Relaxed surfaces of ScAl2B4 (R-3m)

Miller indices refer to the conventional cell with roughly a = 3.0 Å, c = 27.4 Å. A slab's termination, or an adsorbate's site, needn't be the most stable one. Unless it was free, the lattice is the bulk crystal's, which may come from another functional.

A (0001) slab (4 Al, 8 B and 2 Sc atoms), relaxed in r2SCAN:
14
Lattice="3.0606 0 0 -1.5303 2.6506 0 0 0 30.4786" pbc="T T F"
Al 0 0 7.434
B 1.53 0.884 9.029
B 0 1.767 9.027
Sc 0 0 10.806
B 1.53 0.884 12.617
B 0 1.767 12.593
Al 0 0 14.154
Al 0 1.767 16.325
B 0 0 17.885
B 1.53 0.884 17.861
Sc 0 1.767 19.673
B 1.53 0.884 21.45
B 0 0 21.451
Al 0 1.767 23.045

A (10-17) slab (10 Al, 20 B and 5 Sc atoms), relaxed in r2SCAN:
35
Lattice="3.0606 0 0 -1.5303 10.8216 0 0 0 24.4278" pbc="T T F"
Al 0 0.515 7.612
B 1.53 2.092 7.658
Sc 1.53 4.732 7.736
B 0 6.584 7.704
Al 0 8.867 8.1
B 0 2.71 8.164
B 1.53 7.14 8.278
B 0 3.789 9.602
B 1.53 8.185 9.76
Al 1.53 2.023 9.869
Sc 0 6.244 10.079
B 1.53 4.312 10.32
Al 1.53 10.482 10.283
B 0 8.741 10.443
B 1.53 5.301 11.804
Al 0 3.532 11.922
B 0 9.77 11.906
Sc 1.53 7.792 12.214
Al 1.53 1.23 12.505
B 0 5.814 12.522
B 1.53 10.283 12.624
B 0 6.843 13.985
B 0 0.45 14.108
Al 1.53 5.102 14.145
Sc 0 9.34 14.348
Al 0 2.739 14.559
B 1.53 7.399 14.667
B 1.53 0.973 14.826
B 1.53 8.444 16.15
B 1.53 2.052 16.264
Al 0 6.717 16.328
Sc 0 0.031 16.691
B 0 9 16.724
B 0 2.671 16.77
Al 1.53 4.247 16.816

A (01-18) slab (10 Al, 20 B and 5 Sc atoms), relaxed in r2SCAN:
35
Lattice="3.0606 0 0 0 11.3497 0 0 0 24.071" pbc="T T F"
B 0 1.255 7.585
Sc 1.53 3.115 7.749
B 1.53 5.804 7.842
Al 0 7.393 7.837
Al 0 10.277 7.912
B 1.53 0.656 8.111
B 0 5.175 8.324
B 0 3.931 9.638
B 1.53 10.839 9.552
Sc 0 1.444 9.966
Al 1.53 8.544 9.996
Al 1.53 5.687 10.072
B 0 10.319 10.257
B 1.53 3.408 10.352
B 0 9.188 11.628
B 1.53 2.286 11.742
Al 0 4.046 12.015
Sc 1.53 11.145 12.035
Al 0 6.894 12.056
B 1.53 8.654 12.329
B 0 1.752 12.443
B 1.53 7.532 13.719
B 0 0.621 13.814
Al 1.53 5.253 13.999
Al 1.53 2.396 14.075
Sc 0 9.496 14.105
B 0 7.009 14.433
B 1.53 0.101 14.519
B 0 5.765 15.747
B 1.53 10.284 15.96
Al 0 0.663 16.159
Al 0 3.547 16.234
B 1.53 5.136 16.229
Sc 1.53 7.825 16.322
B 0 9.685 16.486

A (11-23) slab (14 Al, 28 B and 7 Sc atoms), relaxed in r2SCAN with the first 19 atoms held:
49
Lattice="5.3011 0 0 -0.8835 9.0111 0 0 0 25.086" pbc="T T F"
B 0 5.948 10.731
B 3.534 5.925 10.727
Sc 1.767 7.712 11.035
B 0.884 0.487 11.343
B 4.418 0.465 11.339
Al 2.651 2.001 11.604
Al 4.418 4.151 11.974
B 0.884 5.665 12.235
B 2.651 5.688 12.239
Sc 4.418 7.452 12.543
B 1.767 0.205 12.847
B 3.534 0.227 12.851
Al 0 1.741 13.112
Al 1.767 3.891 13.482
B 0 5.428 13.747
B 3.534 5.405 13.743
Sc 1.767 7.192 14.051
B 0 8.979 14.359
B 3.534 8.956 14.355
Al 1.822 5.07 7.419
B -0.049 6.188 7.767
B 3.608 6.261 7.764
Sc 1.773 8.239 7.864
Al 2.592 2.293 8.133
B 0.816 1.027 8.354
B 4.445 1.049 8.351
Al 4.365 4.614 9.037
B 0.903 6.225 9.232
B 2.647 6.251 9.225
Sc 4.426 7.954 9.441
B 1.766 0.677 9.794
B 3.522 0.703 9.802
Al -0.007 2.222 10.014
Al 1.764 4.412 10.458
Al 2.653 1.481 14.628
Al 4.425 3.67 15.072
B 0.896 5.189 15.284
B 2.652 5.216 15.291
Sc 4.409 6.95 15.645
B 0.887 8.652 15.861
B 2.631 8.679 15.854
Al 0.053 1.278 16.049
B -0.028 4.844 16.735
B 3.602 4.865 16.732
Al 1.825 3.599 16.953
Sc 1.761 6.665 17.222
B -0.074 8.643 17.322
B 3.583 8.715 17.319
Al 2.596 0.823 17.667

A (11-20) slab (14 Al, 28 B and 7 Sc atoms), relaxed in r2SCAN:
49
Lattice="5.3011 0 0 1.767 8.8802 0 0 0 24.0818" pbc="T T F"
Sc 0 0 7.287
Al 5.371 3.125 7.298
Al 1.697 5.755 7.298
B 1.86 1.892 7.508
B 3.513 1.938 7.503
B 3.555 6.942 7.503
B 5.208 6.988 7.508
Sc 2.651 0 8.907
B 4.446 1.72 8.967
B 0.901 1.752 8.966
Al 2.668 3.359 8.954
Al 4.4 5.521 8.954
B 6.167 7.129 8.966
B 2.622 7.16 8.967
Sc 0 0 10.493
B 1.787 1.769 10.509
B 3.554 1.794 10.507
Al 5.325 3.319 10.48
Al 1.743 5.562 10.48
B 3.514 7.087 10.507
B 5.281 7.111 10.509
Sc 2.651 0 12.041
B 0.9 1.798 12.041
B 4.44 1.772 12.041
Al 2.668 3.329 12.041
Al 4.4 5.551 12.041
B 2.628 7.108 12.041
B 6.168 7.082 12.041
Sc 0 0 13.589
B 1.787 1.769 13.572
B 3.554 1.794 13.575
Al 5.325 3.319 13.602
Al 1.743 5.562 13.602
B 3.514 7.087 13.575
B 5.281 7.111 13.572
B 4.446 1.72 15.114
B 0.901 1.752 15.116
Al 2.668 3.359 15.127
Al 4.4 5.521 15.127
B 6.167 7.129 15.116
B 2.622 7.16 15.114
Sc 2.651 0 15.175
B 1.86 1.892 16.574
B 3.513 1.938 16.578
B 3.555 6.942 16.578
B 5.208 6.988 16.574
Sc 0 0 16.795
Al 5.371 3.125 16.784
Al 1.697 5.755 16.784

A (11-26) slab (32 Al, 64 B and 16 Sc atoms), relaxed in r2SCAN:
112
Lattice="9.5576 0 0 -1.9602 10.4195 0 0 0 26.4743" pbc="T T F"
Sc 0.09 0.034 7.406
Al 5.626 1.876 7.799
Al 4.63 7.153 7.833
Al 1.909 5.814 8.048
Al 2.993 0.619 8.064
B 1.345 2.123 8.065
B 1.174 3.75 8.125
B 0.422 7.395 8.131
B 0.067 8.988 8.052
B 7.266 0.444 8.321
B 6.208 3.92 8.344
B 5.617 9.159 8.312
B 5.986 5.544 8.353
Sc 8.514 2.573 8.731
Sc 7.566 7.654 8.727
Al 3.609 9.655 9.225
B 0.93 1.081 9.431
Al 4.351 4.492 9.383
B 0.377 4.589 9.416
B 0.041 6.304 9.398
B -0.681 9.784 9.44
B 6.608 1.242 9.789
B 6.226 2.958 9.8
B 5.618 6.45 9.804
B 5.327 8.18 9.796
Al 1.173 8.414 9.911
Al 2.116 3.043 9.97
Sc 7.562 5.007 10.255
Sc 6.6 10.223 10.313
Al 4.491 1.73 10.699
Al 3.507 6.987 10.68
B 0.338 1.881 10.887
B -0.009 3.605 10.864
B -0.632 7.075 10.866
B -0.973 8.796 10.88
B 6.243 0.265 11.229
B 4.651 8.961 11.243
B 5.61 3.751 11.259
B 5.263 5.486 11.254
Al 1.136 5.616 11.337
Al 2.108 0.396 11.352
Sc 7.598 2.331 11.781
Sc 6.629 7.518 11.784
Al 3.5 4.274 12.182
Al 2.527 9.472 12.175
B 0.025 0.903 12.338
B -0.604 4.383 12.338
B -0.956 6.104 12.33
B -1.58 9.59 12.341
B 5.605 1.055 12.682
B 5.246 2.786 12.677
B 4.629 6.269 12.692
B 4.261 7.997 12.674
Al 1.146 2.909 12.842
Al 0.168 8.112 12.829
Sc 6.62 4.839 13.235
Sc 5.635 10.053 13.239
Al 3.511 1.563 13.632
Al 2.529 6.78 13.645
B 8.969 1.686 13.797
B 8.61 3.418 13.792
B 7.994 6.894 13.8
B 7.626 8.622 13.783
B 5.261 0.089 14.136
B 4.633 3.569 14.136
B 4.277 5.302 14.133
B 3.653 8.787 14.144
Al 1.157 0.198 14.293
Al 0.17 5.419 14.299
Sc 6.617 2.142 14.693
Sc 5.625 7.374 14.69
Al 2.549 4.077 15.122
Al 1.561 9.276 15.137
B 8.604 0.721 15.216
B 7.971 4.207 15.245
B 7.603 5.93 15.232
B 6.992 9.406 15.22
B 4.666 0.867 15.61
B 4.319 2.591 15.587
B 3.67 6.096 15.594
B 3.329 7.817 15.609
Al 0.167 2.743 15.775
Al -0.81 7.904 15.794
Sc 5.655 4.669 16.161
Sc 4.693 9.885 16.219
Al 2.541 1.429 16.504
Al 1.524 6.478 16.563
B 7.989 1.515 16.674
B 7.607 3.23 16.685
B 6.928 6.712 16.678
B 6.637 8.442 16.67
B 3.728 3.391 17.043
B 3.378 5.108 17.034
B 2.656 8.588 17.077
B 2.319 10.303 17.059
Al -1.654 10.399 17.091
Al -0.912 5.237 17.25
Sc 5.701 1.899 17.743
Sc 4.688 7.237 17.747
B 8.007 0.552 18.13
B 6.269 9.348 18.121
B 6.948 4.028 18.153
B 6.638 5.732 18.162
B 3.483 0.722 18.349
B 2.275 7.496 18.343
B 3.312 2.35 18.41
Al 1.664 3.853 18.41
B 2.63 5.904 18.422
Al 0.788 9.078 18.426
Al 7.624 7.739 18.641
Al 8.588 2.596 18.675
Sc 4.567 4.438 19.069

A (21-37) slab (22 Al, 44 B and 11 Sc atoms), relaxed in r2SCAN:
77
Lattice="8.0976 0 0 -4.0488 9.1827 0 0 0 24.9568" pbc="T T F"
Al 2.321 4.716 7.592
B 4.09 6.011 7.635
Sc -0.575 7.989 7.59
B 5.351 0.981 7.717
Al 0.683 2.229 7.689
B 6.907 1.091 7.843
B -2.379 6.217 7.832
Al -0.545 5.008 8.214
Sc -3.502 8.383 8.45
B 2.306 0.9 8.468
B 1.157 6.385 8.506
B 4.014 1.075 8.672
B 2.882 6.562 8.731
Al 5.859 2.788 8.823
B -1.755 6.768 9.391
B 7.538 1.255 9.459
Al 4.665 5.156 9.534
Sc 1.741 8.603 9.521
Al 2.898 2.854 9.606
B -0.008 6.835 9.711
B 1.171 1.317 9.758
B 4.644 1.501 10.401
B 3.47 7.031 10.357
Al 1.738 5.432 10.451
Sc -1.163 8.884 10.506
Al 0.043 3.203 10.627
B 6.369 1.637 10.734
B -2.906 7.137 10.677
B 0.57 7.265 11.338
B 1.745 1.789 11.369
Al -1.169 5.699 11.382
Sc 4.043 9.168 11.501
Al 5.217 3.471 11.644
B 2.303 7.393 11.649
B 3.48 1.902 11.667
B 6.95 2.054 12.34
B -2.328 7.536 12.3
Al 4.038 5.966 12.385
Sc 5.206 0.255 12.478
Al 2.325 3.726 12.571
B -0.588 7.639 12.616
B 0.592 2.157 12.657
B 4.06 2.3 13.308
Al 1.146 6.222 13.313
B 2.883 7.791 13.29
Sc 2.319 0.525 13.455
B 5.792 2.427 13.619
Al -0.567 3.994 13.575
B -3.481 7.904 13.588
B -0.006 8.056 14.223
B 1.171 2.555 14.279
Al -1.778 6.49 14.33
Sc 7.526 0.809 14.451
Al 4.624 4.261 14.506
B 2.893 2.662 14.6
B 1.718 8.192 14.556
B 6.37 2.858 15.246
B -2.906 8.376 15.199
Sc 4.621 1.09 15.436
Al 1.697 4.537 15.423
Al 3.465 6.838 15.351
B -1.176 8.438 15.498
B 0.02 2.924 15.566
Al 0.504 6.905 16.134
B 3.48 3.13 16.226
B 2.348 8.618 16.285
Sc 1.766 1.31 16.507
B 5.205 3.308 16.451
B 4.056 8.792 16.489
Al -1.19 4.685 16.743
B 0.644 3.476 17.125
B -0.545 8.602 17.114
B 1.011 8.711 17.24
B 2.272 3.681 17.322
Al -2.418 7.464 17.268
Sc 6.937 1.704 17.367
Al 4.041 4.977 17.365

A (21-31) slab (22 Al, 44 B and 11 Sc atoms), relaxed in r2SCAN:
77
Lattice="8.0976 0 0 1.7352 8.8865 0 0 0 26.3804" pbc="T T F"
B 4.802 2.038 7.76
B 6.365 1.989 7.851
Al 8.221 3.174 7.93
Sc 0.138 0.097 8.07
Al 1.745 5.7 8.339
B 1.748 1.878 8.498
B 3.488 6.997 8.626
B 3.448 1.929 8.66
B 5.141 7.007 8.936
Al 6.967 5.806 9.026
Sc 6.913 8.88 9.029
Al 5.35 3.489 9.233
B 6.972 1.811 9.473
B 8.694 7.188 9.563
B 0.614 1.865 9.81
B 2.309 7.241 9.915
Al 2.347 3.41 9.999
Sc 2.334 0.087 10.102
Al 4.025 5.659 10.288
B 4.076 1.843 10.427
B 5.759 7.203 10.562
B 5.797 1.892 10.807
B 7.507 7.23 10.873
Sc 7.519 0.115 11.149
Al 7.564 3.447 11.079
Al 1.136 5.702 11.274
B 1.173 1.897 11.476
B 2.885 7.226 11.598
B 2.913 1.947 11.769
B 4.62 7.274 11.917
Al 4.648 3.494 12.088
Sc 4.625 0.151 12.156
Al 6.354 5.729 12.252
B 6.376 1.943 12.476
B 8.086 7.249 12.574
B 8.116 1.961 12.804
B 1.718 7.293 12.931
Al 1.751 3.516 13.062
Sc 1.735 0.188 13.19
Al 3.454 5.747 13.318
B 3.487 1.97 13.449
B 5.188 7.302 13.577
B 5.217 2.014 13.806
B 6.927 7.32 13.904
Al 6.949 3.534 14.128
Sc 6.943 0.225 14.225
Al 8.655 5.769 14.293
B 0.586 1.989 14.464
B 2.292 7.316 14.611
B 2.321 2.037 14.783
B 4.033 7.366 14.905
Al 4.07 3.561 15.107
Sc 4.049 0.261 15.231
Al 5.739 5.816 15.302
B 5.797 2.033 15.507
B 7.506 7.371 15.574
B 7.544 2.06 15.818
B 9.227 7.42 15.954
Al 1.181 3.604 16.092
Sc 1.136 0.29 16.278
Al 2.858 5.853 16.381
B 2.897 2.022 16.465
B 4.592 7.398 16.571
B 4.609 2.075 16.817
B 6.331 7.452 16.908
Al 7.954 5.774 17.148
Sc 6.391 0.383 17.352
B 8.162 2.256 17.445
Al 6.336 3.457 17.354
B 1.757 7.334 17.72
B 1.717 2.266 17.755
B 3.458 7.385 17.883
Al 3.461 3.562 18.041
Sc 3.333 0.279 18.31
Al 5.082 6.089 18.451
B 6.938 7.274 18.53
B 8.501 7.225 18.62

A (11-26) slab (16 Al, 32 B and 8 Sc atoms), relaxed in r2SCAN with the first 21 atoms held:
56
Lattice="5.3011 0 0 1.767 9.3928 0 0 0 26.1188" pbc="T T F"
B 1.767 0.695 10.927
B 3.534 0.717 10.934
B 2.651 6.205 11.207
B 6.185 6.183 11.2
Al 5.301 2.169 11.435
Sc 4.418 7.897 11.79
Al 1.767 4.232 12.146
B 0.884 0.218 12.381
B 4.418 0.196 12.374
B 3.534 5.684 12.646
B 5.301 5.706 12.654
Al 2.651 1.67 12.882
Sc 1.767 7.398 13.237
Al 4.418 3.733 13.593
B 3.534 9.091 13.82
B 5.301 9.112 13.828
B 2.651 5.207 14.101
B 6.185 5.186 14.093
Al 5.301 1.172 14.328
Sc 4.418 6.9 14.684
Al 1.767 3.235 15.039
Sc 5.29 0.119 7.424
Al 4.465 6.038 7.751
B 1.784 1.736 8.064
B 3.469 1.728 8.077
Al 5.242 3.073 8.1
B 2.635 7.231 8.312
B 6.216 7.258 8.324
Sc 4.416 8.894 8.832
Al 1.754 5.344 9.204
B 0.866 1.201 9.48
B 4.409 1.18 9.471
B 3.54 6.735 9.773
B 5.306 6.75 9.776
Al 2.613 2.711 9.864
Sc 1.779 8.403 10.337
Al 4.409 4.76 10.644
B 2.642 8.58 15.243
B 6.186 8.553 15.237
B 3.541 4.708 15.563
B 5.3 4.727 15.568
Al 2.649 0.639 15.796
Sc 1.757 6.411 16.219
Al 4.409 2.732 16.379
B 3.54 8.036 16.685
B 5.283 8.05 16.681
B 0.908 4.173 17.005
B 2.638 4.193 17.027
Al 0.065 0.248 17.125
Sc 4.418 5.882 17.783
B 2.582 7.822 18.129
B 6.242 7.894 18.137
Al 1.812 2.371 18.298
B 3.644 3.545 18.255
B 5.234 3.478 18.256
Al 4.381 8.943 18.64

A (1 1 -2 15) slab (18 Al, 36 B and 9 Sc atoms), relaxed in r2SCAN:
63
Lattice="5.3011 0 0 -0.8835 11.7219 0 0 0 24.4394" pbc="T T F"
Sc 4.406 9.768 7.487
Al -0.127 2.52 7.698
Al 4.461 5.359 7.745
B -0.062 7.447 7.684
B 3.609 7.444 7.689
B 0.768 0.506 7.768
B 4.426 0.476 7.774
Al 2.579 1.555 8.323
Sc 1.764 8.687 8.617
B 0.901 6.366 8.691
B 2.654 6.364 8.685
B 0.865 11.091 8.678
B 2.602 11.108 8.705
Al 1.798 4.245 8.907
Al -0.022 0.503 9.867
B 0.007 5.391 9.917
B 3.553 5.374 9.91
Sc 4.418 7.747 9.942
B -0.014 10.11 9.873
B 3.511 10.081 9.854
Al 4.382 3.205 10.137
Al 1.757 11.271 10.87
Sc 1.774 6.723 11.023
B 0.883 9.081 11.021
B 2.641 9.098 11.034
B 0.894 4.362 11.061
B 2.651 4.388 11.083
Al 1.769 2.182 11.208
Al 4.428 10.269 12.054
B 0.011 3.376 12.241
B 3.532 3.357 12.227
Sc 4.418 5.728 12.22
B 0.002 8.1 12.212
B 3.523 8.081 12.198
Al 4.407 1.188 12.386
Al 1.765 9.275 13.231
B 0.893 2.359 13.405
B 2.651 2.376 13.419
Sc 1.76 4.734 13.416
B 0.883 7.069 13.356
B 2.64 7.095 13.378
Al 1.777 0.186 13.57
Al 4.453 8.252 14.302
Sc 4.417 3.71 14.497
B -0.019 6.083 14.53
B 3.528 6.066 14.523
B 3.548 1.347 14.567
B 0.023 1.376 14.585
Al 3.557 10.954 14.572
Al 1.736 7.211 15.533
B 0.932 0.349 15.734
B 2.634 5.091 15.748
B 2.669 0.366 15.761
Sc 1.77 2.77 15.822
B 0.88 5.093 15.755
Al 0.955 9.902 16.116
Al 4.375 6.098 16.694
Al 3.661 8.937 16.741
B 2.766 10.951 16.671
B 4.409 10.981 16.665
B -0.075 4.013 16.75
B 3.596 4.01 16.756
Sc 4.429 1.689 16.953

A (1 2 -3 11) slab (22 Al, 44 B and 11 Sc atoms), relaxed in r2SCAN:
77
Lattice="8.0976 0 0 -2.892 9.61 0 0 0 24.9263" pbc="T T F"
Al 6.455 3.556 7.548
B 3.033 4.818 7.649
B 4.59 4.665 7.764
Sc 1.161 6.995 7.764
Al 7.049 0.738 8.046
B -2.25 8.986 8.013
B -0.63 8.728 8.19
B -0.013 4.763 8.41
Al 4.078 0.27 8.565
Al 3.506 2.908 8.581
B 1.697 4.58 8.582
Sc -1.755 6.549 8.614
B 2.903 8.528 8.815
B 4.63 8.361 9.06
Al 0.547 2.737 9.404
B 5.224 4.336 9.359
Sc 3.492 6.199 9.601
B -1.149 4.292 9.674
B 0.005 8.015 9.69
Al 1.239 0.05 10
B 1.74 7.975 10.006
Al 5.832 2.294 10.312
B 2.327 3.967 10.263
B 4.046 3.851 10.592
Sc 0.591 5.78 10.565
B 5.212 7.646 10.616
B -1.154 7.558 10.942
Al 3.478 9.256 10.886
B -0.579 3.608 11.207
Al 2.874 1.91 11.28
B 1.155 3.517 11.508
Sc 5.776 5.403 11.524
B 2.321 7.288 11.553
Al 0.59 8.864 11.825
B 4.053 7.189 11.865
B 4.624 3.217 12.132
Al -0.015 1.549 12.168
B 6.359 3.128 12.445
Sc 2.892 5.015 12.463
B -0.575 6.902 12.481
B 1.16 6.812 12.795
Al -2.299 8.48 12.759
Al 5.194 1.165 13.102
B 1.731 2.841 13.061
B 3.463 2.741 13.374
Sc 0.008 4.627 13.403
B 4.629 6.513 13.419
Al 2.91 8.12 13.647
B -1.734 6.421 13.719
Al 2.306 0.773 14.04
B 6.938 2.471 13.984
B 0.572 2.383 14.31
B 1.738 6.178 14.334
Sc 5.193 4.25 14.362
Al -0.048 7.735 14.614
B 3.457 6.062 14.663
Al 7.437 0.37 14.927
B 4.044 2.054 14.92
B 5.779 2.014 15.236
Sc 2.292 3.831 15.325
B -1.164 5.737 15.252
Al 5.237 7.293 15.522
B 0.56 5.693 15.567
B 1.154 1.669 15.867
B 2.881 1.501 16.111
Sc -0.558 3.48 16.313
B 4.087 5.449 16.344
Al 2.278 7.122 16.345
Al 4.598 0.149 16.361
B 5.797 5.267 16.516
B 6.414 1.301 16.736
B -0.063 1.044 16.914
Al -1.265 9.292 16.881
Sc 4.623 3.035 17.162
B 1.194 5.364 17.162
B 2.751 5.211 17.277
Al -0.671 6.474 17.379

A (2 0 -2 17) slab (22 Al, 44 B and 11 Sc atoms), relaxed in r2SCAN:
77
Lattice="3.0606 0 0 -1.5303 23.26 0 0 0 25.9818" pbc="T T F"
B 0 14.756 7.623
Sc 1.53 12.922 7.829
Al 0 17.04 7.824
B 1.53 10.308 7.987
Al 0 8.739 8.065
B 1.53 15.346 8.152
B 0 10.962 8.446
B 1.53 4.057 8.595
Sc 0 2.219 8.782
Al 1.53 6.359 8.804
B 1.53 22.838 8.941
Al 0 21.267 9.024
B 0 4.659 9.126
B 1.53 0.233 9.389
B 1.53 16.548 9.528
Al 1.53 18.911 9.693
B 0 12.157 9.786
Sc 0 14.657 10.018
Al 1.53 10.441 10.201
B 0 17.169 10.152
B 1.53 12.752 10.45
B 0 5.822 10.516
B 1.53 1.436 10.722
Al 0 8.152 10.844
Sc 1.53 3.919 10.992
B 1.53 6.436 11.15
Al 1.53 22.958 11.154
B 0 2.013 11.396
B 0 18.328 11.475
B 1.53 13.876 11.836
Al 0 20.639 11.784
Sc 1.53 16.396 12.009
Al 0 12.13 12.114
B 1.53 18.925 12.12
B 1.53 7.581 12.521
B 0 14.463 12.496
B 0 3.123 12.79
Al 1.53 9.902 12.917
Sc 0 5.64 12.991
Al 1.53 1.377 13.064
B 0 8.156 13.192
B 1.53 3.698 13.461
B 1.53 20.076 13.485
B 0 15.614 13.862
Al 1.53 22.409 13.868
Sc 0 18.143 13.973
B 0 20.663 14.145
Al 1.53 13.9 14.197
B 1.53 16.211 14.507
B 0 9.266 14.586
B 1.53 4.843 14.832
Al 0 11.581 14.828
Sc 1.53 7.36 14.99
Al 0 3.127 15.138
B 1.53 9.843 15.26
B 0 5.457 15.466
B 0 21.787 15.532
Al 1.53 0.838 15.781
B 1.53 17.37 15.83
Sc 1.53 19.882 15.964
B 1.53 22.382 16.195
Al 0 15.628 16.289
B 0 17.991 16.454
B 1.53 11.046 16.593
B 0 6.62 16.855
B 0 11.701 17.041
Al 1.53 13.272 16.958
Al 1.53 4.92 17.177
Sc 0 9.06 17.2
B 1.53 7.222 17.387
B 0 0.317 17.536
B 0 19.193 17.83
Al 0 2.54 17.917
B 1.53 0.971 17.995
Al 1.53 17.499 18.157
Sc 0 21.617 18.153
B 1.53 19.783 18.359
